Relaxed surfaces of FeNiAs6 (Pn-3)

Miller indices refer to the conventional cell with roughly a = 8.2 Å. A slab's termination, or an adsorbate's site, needn't be the most stable one. Unless it was free, the lattice is the bulk crystal's, which may come from another functional.

A (100) slab (48 As, 8 Fe and 8 Ni atoms), relaxed in r2SCAN with the first 24 atoms held:
64
Lattice="8.24 0 0 0 8.24 0 0 0 29.4154" pbc="T T F"
Ni 0 0 12.012
Fe 4.12 0 12.012
Fe 0 4.12 12.012
Ni 4.12 4.12 12.012
As 6.146 0.764 12.833
As 3.298 2.026 12.776
As 0.822 2.094 12.776
As 6.214 3.356 12.833
As 0.764 4.942 14.038
As 3.356 7.418 14.038
As 3.356 4.942 14.105
As 0.764 7.418 14.105
As 6.214 0.764 15.31
As 6.146 3.356 15.31
As 0.822 2.026 15.368
As 3.298 2.094 15.368
Fe 0 0 16.132
Ni 4.12 0 16.132
Ni 0 4.12 16.132
Fe 4.12 4.12 16.132
As 4.942 6.146 16.896
As 7.418 6.214 16.896
As 2.094 4.884 16.954
As 2.026 7.476 16.954
As 6.189 0.781 7.142
As 6.171 3.339 7.142
As 0.881 2.043 7.516
As 3.239 2.077 7.516
Ni 4.169 0.046 8.015
Fe 8.155 0.072 7.973
Fe 4.205 4.048 7.973
Ni 8.191 4.074 8.015
As 2.088 4.919 8.55
As 2.032 7.441 8.55
As 4.947 6.148 8.646
As 7.413 6.212 8.646
As 4.928 0.823 10.035
As 7.446 0.82 9.956
As 4.914 3.3 9.956
As 7.432 3.297 10.035
As 2.027 4.88 11.086
As 2.093 7.48 11.086
As 7.423 6.149 11.236
As 4.937 6.211 11.236
As 7.468 0.834 18.143
As 4.892 3.286 18.143
As 4.914 0.804 18.225
As 7.446 3.316 18.225
As 2.037 4.909 19.451
As 4.948 6.199 19.51
As 7.412 6.161 19.51
As 2.083 7.451 19.451
Ni 8.238 0.014 20.224
Ni 4.122 4.106 20.224
Fe 8.235 4.147 20.309
Fe 4.125 8.213 20.309
As 3.196 2.024 20.623
As 0.924 2.096 20.623
As 6.155 0.866 21.01
As 6.205 3.254 21.01
As 0.911 5.099 22.161
As 3.209 7.261 22.161
As 3.38 4.803 22.402
As 0.74 7.557 22.402

A (110) slab (48 As, 8 Fe and 8 Ni atoms), relaxed in r2SCAN with the first 26 atoms held:
64
Lattice="8.24 0 0 0 11.6532 0 0 0 24.9414" pbc="T T F"
As 3.298 3.806 10.164
As 0.822 3.854 10.212
As 4.942 9.633 10.164
As 7.418 9.68 10.212
Fe 0 0 11.104
Ni 4.12 0 11.104
As 6.214 1.121 11.063
As 6.214 4.705 11.145
Fe 0 5.827 11.104
Ni 4.12 5.827 11.104
As 2.026 6.948 11.063
As 2.026 10.532 11.145
As 0.822 1.973 11.997
As 3.298 2.02 12.045
As 4.942 7.847 12.045
As 7.418 7.8 11.997
As 6.146 2.954 12.897
As 2.094 8.781 12.897
As 0.764 4.975 13.118
As 7.476 10.801 13.118
As 3.356 4.927 13.166
As 4.884 10.754 13.166
Ni 0 2.913 14.018
Fe 4.12 2.913 14.018
Ni 0 8.74 14.018
Fe 4.12 8.74 14.018
As 4.953 4.871 7.222
As 7.446 4.853 7.205
As 0.794 10.68 7.205
As 3.287 10.697 7.222
As 2.021 2.967 7.375
As 6.219 8.793 7.375
Fe 4.008 2.964 8.23
Fe 4.232 8.79 8.23
Ni 0.019 2.921 8.304
Ni 8.221 8.747 8.304
As 0.775 0.743 9.002
As 3.337 0.812 8.97
As 4.903 6.639 8.97
As 7.465 6.57 9.002
As 6.126 2.861 9.25
As 2.115 8.688 9.25
As 4.941 0.936 14.834
As 3.3 6.763 14.834
As 7.468 0.871 14.904
As 0.772 6.698 14.904
As 2.092 2.781 15.182
As 6.148 8.607 15.182
As 4.957 3.759 16.019
As 3.283 9.586 16.019
As 7.428 3.779 16.106
As 0.812 9.606 16.106
As 2.002 0.783 16.671
Ni 4.093 5.79 16.728
As 6.238 6.609 16.671
Ni 4.147 11.616 16.728
Fe 0.064 5.81 16.822
Fe 8.176 11.637 16.822
As 2.048 4.713 16.872
As 6.192 10.539 16.872
As 4.901 1.932 17.743
As 3.339 7.759 17.743
As 7.356 1.931 17.828
As 0.884 7.757 17.828

A (301) slab (96 As, 16 Fe and 16 Ni atoms), relaxed in r2SCAN:
128
Lattice="8.24 0 0 0 26.0573 0 0 0 26.6051" pbc="T T F"
As 2.042 6.442 7.242
Fe 3.986 6.517 8.209
Ni 0.127 6.553 8.29
As 0.788 2.583 8.887
As 3.286 2.627 8.894
As 6.178 6.975 8.947
As 2.067 11.451 8.931
As 7.5 15.699 8.908
As 6.203 24.469 8.978
As 5.012 15.791 9.072
As 3.321 8.236 9.478
As 0.873 8.341 9.473
Ni 4.095 10.446 9.517
Fe 0.085 10.489 9.466
Fe 8.174 23.436 9.535
As 7.336 12.485 9.644
As 7.381 21.248 9.586
As 4.917 21.259 9.616
Ni 4.169 23.49 9.616
As 3.228 25.559 9.642
As 3.309 5.003 9.721
As 6.225 9.426 9.687
As 5.018 12.513 9.715
As 2.089 13.797 9.724
As 0.896 25.489 9.657
As 6.163 0.715 9.816
As 0.794 4.927 9.776
As 4.852 18.174 9.771
As 7.325 17.985 9.881
As 2.018 22.805 10.025
Fe 4.101 14.369 10.639
Fe 4.144 1.302 10.661
Ni 0.008 14.332 10.732
Ni 0.012 1.262 10.759
As 6.213 6.208 11.32
As 2.029 19.284 11.39
As 0.769 10.57 11.589
As 2.106 1.822 11.697
As 3.291 10.571 11.672
As 6.153 14.867 11.687
As 7.458 23.537 11.663
As 4.959 23.517 11.759
Fe 0.001 5.2 11.948
As 0.824 7.364 11.857
As 3.306 7.426 11.901
Ni 4.125 5.208 11.96
Fe 0.022 18.262 11.959
Ni 4.102 18.255 12.024
As 7.421 20.41 11.956
As 4.935 20.458 12.001
As 4.954 2.994 12.051
As 7.428 3.04 12.079
As 6.147 8.686 12.103
As 3.292 16.039 12.059
As 0.831 16.085 12.075
As 2.093 21.721 12.268
As 3.287 12.943 12.364
As 4.909 25.934 12.407
As 2.037 4.241 12.543
As 0.778 12.899 12.456
As 6.198 17.275 12.52
As 7.468 25.886 12.496
Fe 4.13 9.133 13.232
Ni 8.234 9.122 13.239
Fe 4.13 22.136 13.373
Ni 8.234 22.147 13.366
As 2.037 0.97 14.062
As 7.468 5.383 14.109
As 6.198 13.994 14.085
As 0.778 18.369 14.149
As 4.909 5.335 14.198
As 3.287 18.326 14.241
As 2.093 9.548 14.337
As 7.428 2.171 14.526
As 0.831 15.184 14.53
As 3.292 15.23 14.546
As 6.147 22.583 14.503
Ni 4.125 0.004 14.645
As 4.954 2.217 14.554
As 4.935 10.811 14.604
As 7.421 10.859 14.649
Fe 0.022 13.007 14.646
Ni 4.102 13.014 14.582
Fe 0.001 0.011 14.657
As 3.306 23.843 14.704
As 0.824 23.905 14.748
As 4.959 7.752 14.846
As 2.106 3.389 14.908
As 7.458 7.731 14.943
As 6.153 16.402 14.918
As 3.291 20.698 14.933
As 0.769 20.698 15.016
As 2.029 11.984 15.215
As 6.213 25.061 15.285
Ni 0.012 3.949 15.846
Fe 4.144 3.91 15.945
Ni 0.008 16.936 15.874
Fe 4.101 16.9 15.966
As 2.018 8.463 16.58
As 7.325 13.283 16.724
As 0.794 0.284 16.829
As 6.163 4.497 16.79
As 4.852 13.095 16.834
As 3.309 0.208 16.884
As 0.896 5.78 16.948
As 2.089 17.472 16.881
As 5.018 18.756 16.89
As 6.225 21.843 16.918
As 3.228 5.71 16.963
Ni 4.169 7.779 16.989
As 4.917 10.01 16.99
As 7.381 10.021 17.019
As 7.336 18.784 16.961
Fe 8.174 7.833 17.07
Fe 0.085 20.78 17.139
Ni 4.095 20.823 17.089
As 0.873 22.928 17.132
As 3.321 23.033 17.127
As 5.012 15.478 17.533
As 6.203 6.8 17.627
As 0.788 2.628 17.718
As 3.286 2.585 17.711
As 7.5 15.57 17.697
As 2.067 19.817 17.674
As 6.178 24.294 17.658
Ni 0.127 24.716 18.315
Fe 3.986 24.752 18.397
As 2.042 24.827 19.363

A (210) slab (72 As, 12 Fe and 12 Ni atoms), relaxed in r2SCAN with the first 41 atoms held:
96
Lattice="8.24 0 0 0 18.4253 0 0 0 26.5615" pbc="T T F"
Ni 0 5.528 11.071
Fe 4.12 5.528 11.071
Fe 0 14.74 11.071
Ni 4.12 14.74 11.071
As 4.884 3.348 11.242
As 7.476 3.287 11.272
As 3.298 0.223 11.382
As 0.822 0.253 11.442
As 6.214 15.817 11.386
As 2.094 11.449 11.863
As 2.094 5.134 12.121
As 0.822 16.33 12.542
As 6.214 0.766 12.598
As 3.298 16.36 12.602
As 4.884 13.235 12.742
As 7.476 13.295 12.712
Fe 0 1.843 12.913
Ni 4.12 1.843 12.913
Ni 0 11.055 12.913
Fe 4.12 11.055 12.913
As 0.764 8.815 13.115
As 3.356 8.875 13.084
As 2.026 2.919 13.229
As 4.942 5.751 13.225
As 7.418 5.781 13.285
As 6.146 16.976 13.705
As 6.146 10.662 13.964
As 7.418 3.432 14.384
As 4.942 3.462 14.444
As 2.026 6.294 14.44
As 3.356 0.337 14.585
As 0.764 0.398 14.554
Fe 0 7.37 14.756
Ni 4.12 7.37 14.756
Ni 0 16.583 14.756
Fe 4.12 16.583 14.756
As 4.884 14.403 14.927
As 7.476 14.343 14.957
As 6.214 8.447 15.071
As 0.822 11.308 15.127
As 3.298 11.278 15.067
As 2.032 2.857 7.396
Fe 8.206 3.807 7.527
Ni 4.112 3.76 7.683
As 0.827 7.684 7.741
As 6.161 4.706 7.805
As 3.291 7.676 7.806
As 2.081 0.705 8.43
As 0.8 5.38 8.865
As 3.26 5.433 8.916
As 4.957 2.114 9.004
As 7.467 2.217 8.988
As 6.207 8.387 9.236
Ni 0.061 0.044 9.32
Fe 4.056 18.41 9.303
Fe 0.039 9.181 9.353
Ni 4.067 9.18 9.424
As 3.287 16.275 9.376
As 4.869 13.082 9.514
As 0.827 16.288 9.518
As 2.031 10.254 9.57
As 7.327 13.13 9.573
As 6.141 6.015 10.004
As 6.15 18.014 10.243
As 4.944 10.881 10.747
As 7.408 10.887 10.672
As 0.771 7.745 10.882
As 3.295 7.663 10.921
As 2.02 13.788 11.135
As 2.083 15.935 15.516
As 2.117 4.051 15.613
As 0.837 8.968 16.159
As 3.288 8.997 16.24
As 6.184 11.797 16.303
Fe 4.24 3.625 16.545
Ni 8.223 3.681 16.485
As 4.91 5.9 16.512
As 7.473 5.976 16.514
As 2.019 13.893 16.533
Ni 4.108 12.893 16.572
Fe 8.206 12.91 16.656
As 0.837 1.497 16.825
As 3.32 1.474 16.794
As 5.005 16.745 16.874
As 7.498 16.904 17.005
As 6.22 3.342 17.369
As 6.114 9.575 17.438
As 7.201 14.585 17.839
As 0.867 11.431 18.197
As 4.772 14.577 18.156
Ni 0.034 9.22 18.281
As 3.297 11.408 18.32
Fe 3.977 9.169 18.364
As 4.984 7.09 18.698
As 7.45 7.038 18.761
As 2.008 8.831 19.182

A (100) slab (96 As, 16 Fe and 16 Ni atoms), relaxed in r2SCAN:
128
Lattice="8.24 0 0 0 16.4801 0 0 0 30.6873" pbc="T T F"
As 7.501 0.697 7.027
As 4.859 3.423 7.027
As 5.024 0.964 7.245
As 7.336 3.156 7.245
As 2.032 4.976 8.416
As 2.058 7.436 8.432
As 2.062 13.164 8.432
As 2.088 15.625 8.416
As 5.026 6.234 8.774
As 7.347 6.182 8.775
As 5.013 14.418 8.775
As 7.334 14.366 8.774
Fe 4.104 0 9.1
Fe 0.016 4.12 9.1
Ni 4.114 4.138 9.192
Ni 0.006 16.462 9.192
Ni 0.035 8.191 9.303
Fe 4.043 8.186 9.256
Fe 0.078 12.414 9.256
Ni 4.085 12.409 9.303
As 6.145 9.042 9.846
As 6.216 11.558 9.846
As 6.158 0.78 9.949
As 3.289 2.037 9.911
As 0.831 2.083 9.911
As 6.202 3.34 9.949
As 0.823 10.328 9.918
As 3.297 10.272 9.918
As 0.801 4.917 11.191
As 3.338 7.42 11.231
As 0.782 13.18 11.231
As 3.319 15.683 11.191
As 3.35 4.938 11.274
As 0.803 7.398 11.313
As 3.317 13.202 11.313
As 0.77 15.662 11.274
As 6.213 9.001 12.369
As 6.147 11.599 12.369
As 6.205 0.77 12.46
As 0.82 2.027 12.518
As 3.3 2.093 12.518
As 6.155 3.35 12.46
As 0.816 10.265 12.51
As 3.304 10.335 12.51
Ni 4.122 0.009 13.289
Fe 8.234 0.003 13.284
Fe 4.126 4.117 13.284
Ni 8.238 4.111 13.289
Ni 4.132 8.246 13.286
Fe 8.234 8.237 13.283
Fe 4.127 12.363 13.283
Ni 8.228 12.354 13.286
As 4.945 6.148 14.048
As 7.417 6.212 14.048
As 4.943 14.388 14.048
As 7.415 14.452 14.048
As 2.095 4.884 14.101
As 2.028 7.485 14.115
As 2.092 13.115 14.115
As 2.025 15.716 14.101
As 7.472 0.821 15.317
As 4.888 3.299 15.317
As 7.465 9.065 15.296
As 4.895 11.535 15.296
As 4.895 0.825 15.391
As 7.465 3.295 15.391
As 4.888 9.061 15.371
As 7.472 11.539 15.371
As 2.028 4.875 16.572
As 7.417 6.148 16.639
As 4.945 6.212 16.639
As 2.095 7.476 16.586
As 2.025 13.124 16.586
As 7.415 14.388 16.639
As 4.943 14.453 16.639
As 2.092 15.725 16.572
Ni 8.228 0.006 17.401
Ni 4.132 4.114 17.401
Fe 8.234 4.123 17.404
Fe 4.126 8.243 17.403
Ni 8.238 8.249 17.399
Ni 4.122 12.351 17.399
Fe 8.234 12.357 17.403
Fe 4.127 16.477 17.404
As 3.304 2.025 18.177
As 0.816 2.095 18.177
As 6.155 9.01 18.227
As 0.82 10.333 18.169
As 3.3 10.267 18.169
As 6.205 11.59 18.227
As 6.147 0.761 18.319
As 6.213 3.359 18.319
As 0.803 4.962 19.374
As 3.35 7.422 19.413
As 0.77 13.178 19.413
As 3.317 15.638 19.374
As 3.338 4.94 19.456
As 0.801 7.443 19.496
As 3.319 13.157 19.496
As 0.782 15.66 19.456
As 6.202 9.02 20.738
As 6.158 11.581 20.738
As 6.216 0.802 20.842
As 0.823 2.032 20.77
As 3.297 2.088 20.77
As 6.145 3.318 20.842
As 0.831 10.277 20.776
As 3.289 10.323 20.776
Ni 0.035 4.169 21.384
Fe 4.043 4.174 21.432
Fe 0.078 16.426 21.432
Ni 4.085 16.431 21.384
Ni 4.114 8.222 21.495
Ni 0.006 12.378 21.495
Fe 0.016 8.24 21.588
Fe 4.104 12.36 21.588
As 5.026 6.126 21.913
As 7.347 6.178 21.912
As 5.013 14.422 21.912
As 7.334 14.474 21.913
As 2.058 4.924 22.255
As 2.032 7.385 22.272
As 2.088 13.216 22.272
As 2.062 15.676 22.255
As 7.336 9.204 23.442
As 5.024 11.396 23.442
As 4.859 8.937 23.66
As 7.501 11.663 23.66
